Relaxed point defects in ZnMgTe2 (Pna21)

Each is one defect in a periodic cell, named by the atoms that it adds and removes. Nearby atoms may have rearranged, and its site needn't be the most stable one. Unless it was free, the lattice is the bulk crystal's, which may come from another functional.

Sb in place of one Te atom (Mg12SbTe23Zn12, charge +1), relaxed in r2SCAN:
48
Lattice="-7.6826 0 7.2864 0 -8.9091 7.2864 7.6826 8.9091 7.2864" pbc="T T T"
Sb 0.11 1.008 2.524
Zn -0.067 -1.26 3.932
Te -0.682 -5.65 6.412
Te -4.565 1.211 6.408
Te 3.321 5.592 6.389
Te -0.497 -1.088 6.466
Te 3.098 1.212 6.463
Te -0.739 3.244 6.516
Mg -3.181 -1.048 7.221
Zn 4.44 3.366 7.247
Mg 0.707 -3.431 7.385
Zn 0.615 1.139 7.388
Te -3.234 -5.329 9.905
Te 4.456 3.364 9.918
Te -3.204 -1.145 10.032
Te 0.539 1.06 10.018
Te -3.529 3.323 9.989
Te 0.583 5.533 10.017
Te 5.3 8.388 9.957
Te -6.945 -3.412 10.074
Te 4.548 -1.215 10.065
Te 0.688 -3.242 10.168
Mg -4.385 -7.624 10.908
Zn -4.447 -3.299 10.943
Zn -0.679 -1.1 10.946
Mg 3.179 1.057 10.917
Mg 7.066 3.227 10.944
Mg -0.873 3.272 10.93
Mg -0.717 -5.49 11.03
Zn 3.214 -3.31 11.007
Mg -4.714 0.954 10.996
Zn 2.857 4.99 11.102
Te -0.483 7.809 13.457
Te -4.406 -3.402 13.598
Te -0.59 -1.036 13.597
Te 3.275 5.507 13.585
Te 3.149 1.227 13.702
Te -0.716 3.255 13.725
Zn -7.096 -7.851 14.513
Mg 0.662 -3.359 14.495
Mg 4.655 -0.973 14.491
Zn -3.275 -5.564 14.62
Mg -3.198 -1.09 14.565
Zn 0.624 1.113 14.554
Zn 4.496 3.349 14.551
Mg 0.651 5.539 14.565
Te 0.69 0.97 17.202
Zn -0.598 -1.147 18.136

Sb in place of one Te atom (Mg12SbTe23Zn12, charge +3), loosely relaxed in r2SCAN:
48
Lattice="-7.6826 0 7.2864 0 -8.9091 7.2864 7.6826 8.9091 7.2864" pbc="T T T"
Te 0.775 0.896 2.707
Zn -0.622 -1.231 3.261
Mg 0.702 -3.421 5.922
Te 3.36 5.505 6.415
Te -0.672 -5.725 6.514
Te -0.619 3.266 6.492
Te 3.201 1.194 6.556
Te -0.53 -1.026 6.726
Mg -3.372 -1.08 7.004
Zn 4.516 3.334 7.395
Zn 0.743 1.236 7.497
Sb -1.056 -2.607 9.096
Te -3.428 -1.236 9.848
Te -3.254 -5.529 9.943
Te -3.251 3.431 9.947
Te 4.379 3.404 10.007
Te 4.597 -1.12 10.119
Te 0.654 1.23 10.086
Te 0.709 5.683 10.053
Te 4.523 7.718 10.205
Te -7.006 -3.465 10.265
Mg -4.574 -7.786 10.908
Zn -4.389 -3.415 11.009
Zn -0.393 -0.943 10.955
Mg 6.901 3.099 11.012
Mg -0.642 3.47 11.026
Zn 3.176 5.516 10.96
Mg -0.896 -6.186 11.139
Mg 3.231 1.12 11.07
Mg -4.338 1.191 11.121
Zn 3.882 -3.313 11.202
Te -0.519 -1.05 13.531
Te -4.284 -3.361 13.627
Te 3.254 5.406 13.598
Te -4.523 -7.59 13.68
Te -0.494 7.831 13.669
Te 3.182 1.145 13.827
Te -0.686 3.26 13.796
Zn -6.982 -7.836 14.584
Zn -3.142 -5.537 14.581
Mg 0.715 -3.306 14.552
Mg -3.078 -1.063 14.614
Zn 0.638 1.107 14.555
Zn 4.483 3.296 14.561
Mg 0.683 5.503 14.622
Mg 4.586 -1.086 14.672
Te 0.565 0.988 17.202
Zn -0.554 -1.124 18.288

Sb in place of one Te atom (Mg12SbTe23Zn12, charge +2, atomic moments summing to 0.5 μB), relaxed in r2SCAN:
48
Lattice="-7.6826 0 7.2864 0 -8.9091 7.2864 7.6826 8.9091 7.2864" pbc="T T T"
Sb -0.01 0.906 2.469
Zn -0.305 -1.411 4.016
Te -0.681 -5.62 6.358
Te -4.587 1.201 6.437
Te 3.299 5.563 6.376
Te -0.524 -1.088 6.519
Te 3.101 1.2 6.482
Te -0.742 3.232 6.54
Mg -3.211 -1.064 7.237
Zn 4.44 3.365 7.247
Mg 0.722 -3.436 7.365
Zn 0.631 1.14 7.418
Te -3.2 -5.389 9.889
Te 4.466 3.387 9.909
Te 5.204 8.279 9.943
Te -6.845 -3.345 10.049
Te -3.197 -1.128 10.045
Te 0.551 1.055 10.029
Te -3.489 3.359 9.981
Te 0.602 5.566 10.033
Te 0.696 -3.25 10.146
Te 4.553 -1.204 10.073
Mg -4.424 -7.658 10.937
Mg 3.2 1.072 10.921
Mg -0.835 3.293 10.94
Mg 7.085 3.276 10.878
Zn -4.357 -3.283 10.981
Zn 3.222 -3.293 11.007
Zn -0.663 -1.096 10.962
Mg -4.614 1.032 11.03
Mg -0.714 -5.409 11.101
Zn 2.872 5.005 11.086
Te -0.494 7.816 13.455
Te -4.383 -3.402 13.603
Te -0.569 -1.031 13.596
Te 3.292 5.503 13.567
Te 3.163 1.226 13.708
Te -0.717 3.26 13.735
Zn -7.149 -7.816 14.45
Mg 4.619 -1.018 14.438
Mg 0.658 -3.355 14.521
Zn 0.638 1.126 14.547
Zn 4.511 3.346 14.513
Mg 0.666 5.538 14.52
Zn -3.29 -5.581 14.622
Mg -3.169 -1.091 14.576
Te 0.681 0.992 17.189
Zn -0.6 -1.119 18.135

Sb in place of one Te atom (Mg24SbTe47Zn24, charge -1), relaxed in r2SCAN:
96
Lattice="-7.6826 -8.9091 -7.2864 -7.6826 8.9091 -7.2864 15.3653 0 -7.2864" pbc="T T T"
Te 0.543 1.03 -19.188
Zn 3.217 -3.341 -18.227
Zn -0.62 -1.124 -18.215
Mg -4.524 1.097 -18.221
Mg 3.159 1.116 -18.231
Te -4.414 -3.412 -15.556
Te 3.277 -3.408 -15.561
Te -8.259 -1.051 -15.557
Te -0.565 -1.049 -15.55
Te 3.289 5.499 -15.545
Te -4.554 1.19 -15.419
Te 3.136 1.182 -15.423
Te -0.719 3.247 -15.401
Zn 4.459 -5.578 -14.574
Mg 0.668 -3.358 -14.574
Mg -10.875 -1.102 -14.58
Mg -3.179 -1.099 -14.58
Mg 4.517 -1.105 -14.555
Zn -7.077 1.117 -14.578
Zn 0.622 1.122 -14.564
Zn -3.223 3.338 -14.56
Zn 4.442 3.345 -14.573
Mg 0.664 5.558 -14.618
Te 0.546 -7.873 -11.908
Te -3.282 -5.502 -11.912
Te 4.381 -5.519 -11.913
Te -7.121 1.04 -11.921
Te 0.548 1.036 -11.901
Te 8.22 1.046 -11.901
Te -10.95 3.411 -11.893
Te -3.294 3.404 -11.899
Te 4.394 3.397 -11.904
Te -6.987 -3.26 -11.778
Te 0.701 -3.275 -11.773
Sb 8.365 -3.312 -11.804
Te -10.833 -1.188 -11.787
Te -3.144 -1.195 -11.783
Te 4.533 -1.185 -11.764
Te 0.693 5.636 -11.796
Te 8.376 5.635 -11.781
Te 4.535 7.713 -11.767
Zn 10.77 -3.33 -10.956
Zn 7.127 -1.248 -10.969
Mg -8.359 -5.561 -10.936
Mg -0.673 -5.56 -10.931
Mg 7.026 -5.517 -10.938
Zn -4.464 -3.341 -10.914
Zn 3.236 -3.34 -10.93
Zn -8.315 -1.109 -10.917
Zn -0.624 -1.135 -10.923
Mg -4.519 1.09 -10.929
Mg 3.166 1.081 -10.936
Mg 10.834 1.072 -10.95
Mg -8.359 3.347 -10.933
Mg 7.012 3.342 -10.937
Mg -0.676 3.352 -10.942
Zn -4.466 5.568 -10.914
Zn 3.211 5.563 -10.935
Zn -0.629 7.777 -10.935
Te -4.407 -3.42 -8.278
Te 3.265 -3.414 -8.261
Te -0.58 -1.052 -8.263
Te -8.249 -1.041 -8.279
Te 7.1 -1.037 -8.265
Te -4.411 5.484 -8.257
Te -8.252 7.861 -8.266
Te -8.395 -5.657 -8.157
Te -4.558 -7.72 -8.132
Te -0.72 -5.649 -8.134
Te -4.555 1.168 -8.134
Te 3.13 1.186 -8.133
Te 10.812 1.184 -8.141
Te -8.395 3.259 -8.135
Te -0.711 3.258 -8.141
Te 6.976 3.264 -8.13
Zn -7.081 -7.792 -7.269
Mg 0.655 -3.361 -7.282
Mg -3.193 -1.122 -7.261
Mg 4.511 -1.105 -7.292
Mg 12.179 -1.111 -7.287
Zn -7.077 1.113 -7.259
Zn 0.61 1.109 -7.289
Zn 8.292 1.094 -7.291
Zn -3.23 3.308 -7.281
Zn 4.457 3.334 -7.282
Mg -7.034 5.549 -7.294
Mg 0.657 5.55 -7.286
Zn -3.242 -5.573 -7.247
Mg -7.022 -3.357 -7.239
Te 0.568 1.046 -4.631
Te -3.289 3.398 -4.628
Te 0.702 -3.265 -4.484
Te -3.124 -1.199 -4.476
Te 4.531 -1.196 -4.489
Zn -0.629 -1.111 -3.641
Mg 3.169 1.099 -3.643

Sb in place of one Te atom (Mg24SbTe47Zn24, atomic moments summing to 0.5 μB), relaxed in r2SCAN:
96
Lattice="-7.6826 -8.9091 -7.2864 -7.6826 8.9091 -7.2864 15.3653 0 -7.2864" pbc="T T T"
Te 0.536 1.084 -19.182
Zn 3.196 -3.348 -18.226
Zn -0.63 -1.112 -18.198
Mg -4.528 1.091 -18.209
Mg 3.158 1.104 -18.21
Te 3.251 -3.415 -15.56
Te -4.427 -3.423 -15.547
Te -8.27 -1.058 -15.541
Te -0.584 -1.051 -15.545
Te 3.27 5.492 -15.53
Te -4.567 1.185 -15.416
Te 3.106 1.185 -15.408
Te -0.735 3.268 -15.404
Zn 4.427 -5.574 -14.576
Mg 0.642 -3.373 -14.578
Mg -10.889 -1.111 -14.578
Mg -3.201 -1.109 -14.577
Mg 4.481 -1.11 -14.567
Zn -7.091 1.113 -14.572
Mg 0.659 5.556 -14.565
Zn 0.59 1.11 -14.548
Zn -3.265 3.337 -14.544
Zn 4.426 3.335 -14.548
Te 0.54 -7.882 -11.882
Te -3.304 -5.518 -11.92
Te 4.351 -5.484 -11.914
Sb 8.423 -3.177 -11.861
Te 8.205 0.928 -11.895
Te -7.141 1.039 -11.915
Te 0.519 1.039 -11.897
Te -10.966 3.403 -11.889
Te -3.306 3.401 -11.892
Te 4.388 3.387 -11.889
Te -7.002 -3.271 -11.771
Te 0.655 -3.287 -11.779
Te -10.855 -1.198 -11.783
Te -3.164 -1.198 -11.782
Te 4.466 -1.193 -11.762
Te 0.692 5.621 -11.766
Te 8.354 5.626 -11.771
Te 4.534 7.716 -11.763
Mg -8.383 -5.565 -10.946
Mg -0.705 -5.573 -10.92
Mg 6.927 -5.535 -10.9
Zn -4.47 -3.352 -10.931
Zn 3.157 -3.336 -10.898
Zn 10.826 -3.347 -10.918
Zn 6.951 -1.256 -10.852
Zn -8.33 -1.116 -10.934
Zn -0.65 -1.138 -10.923
Mg -4.537 1.085 -10.923
Mg 3.123 1.099 -10.915
Mg 10.825 1.058 -10.92
Mg -8.366 3.343 -10.916
Mg -0.698 3.348 -10.916
Mg 7.001 3.296 -10.931
Zn -4.47 5.568 -10.903
Zn 3.214 5.563 -10.92
Zn -0.633 7.758 -10.91
Te -4.409 -3.431 -8.284
Te -0.592 -1.055 -8.264
Te -8.284 -1.046 -8.283
Te -8.269 7.861 -8.258
Te -8.433 -5.673 -8.158
Te 3.232 -3.418 -8.246
Te 7.06 -1.053 -8.211
Te -4.429 5.478 -8.249
Te -4.584 -7.729 -8.121
Te -0.74 -5.657 -8.125
Te -4.573 1.162 -8.122
Te 3.103 1.181 -8.124
Te 10.78 1.178 -8.119
Te -8.411 3.248 -8.109
Te 6.962 3.242 -8.135
Te -0.74 3.253 -8.121
Mg -7.04 -3.382 -7.356
Zn -7.1 -7.793 -7.269
Zn -3.259 -5.593 -7.252
Mg 0.622 -3.367 -7.268
Mg -3.2 -1.126 -7.271
Mg 4.454 -1.11 -7.257
Mg 12.167 -1.109 -7.279
Zn -7.09 1.097 -7.269
Zn 0.585 1.108 -7.279
Zn -3.262 3.306 -7.263
Zn 4.445 3.322 -7.289
Mg -7.044 5.547 -7.289
Mg 0.641 5.54 -7.28
Zn 8.267 1.097 -7.248
Te 0.544 1.042 -4.622
Te -3.324 3.381 -4.612
Te 0.694 -3.273 -4.47
Te -3.136 -1.207 -4.473
Te 4.525 -1.195 -4.464
Zn -0.627 -1.119 -3.634
Mg 3.146 1.095 -3.632
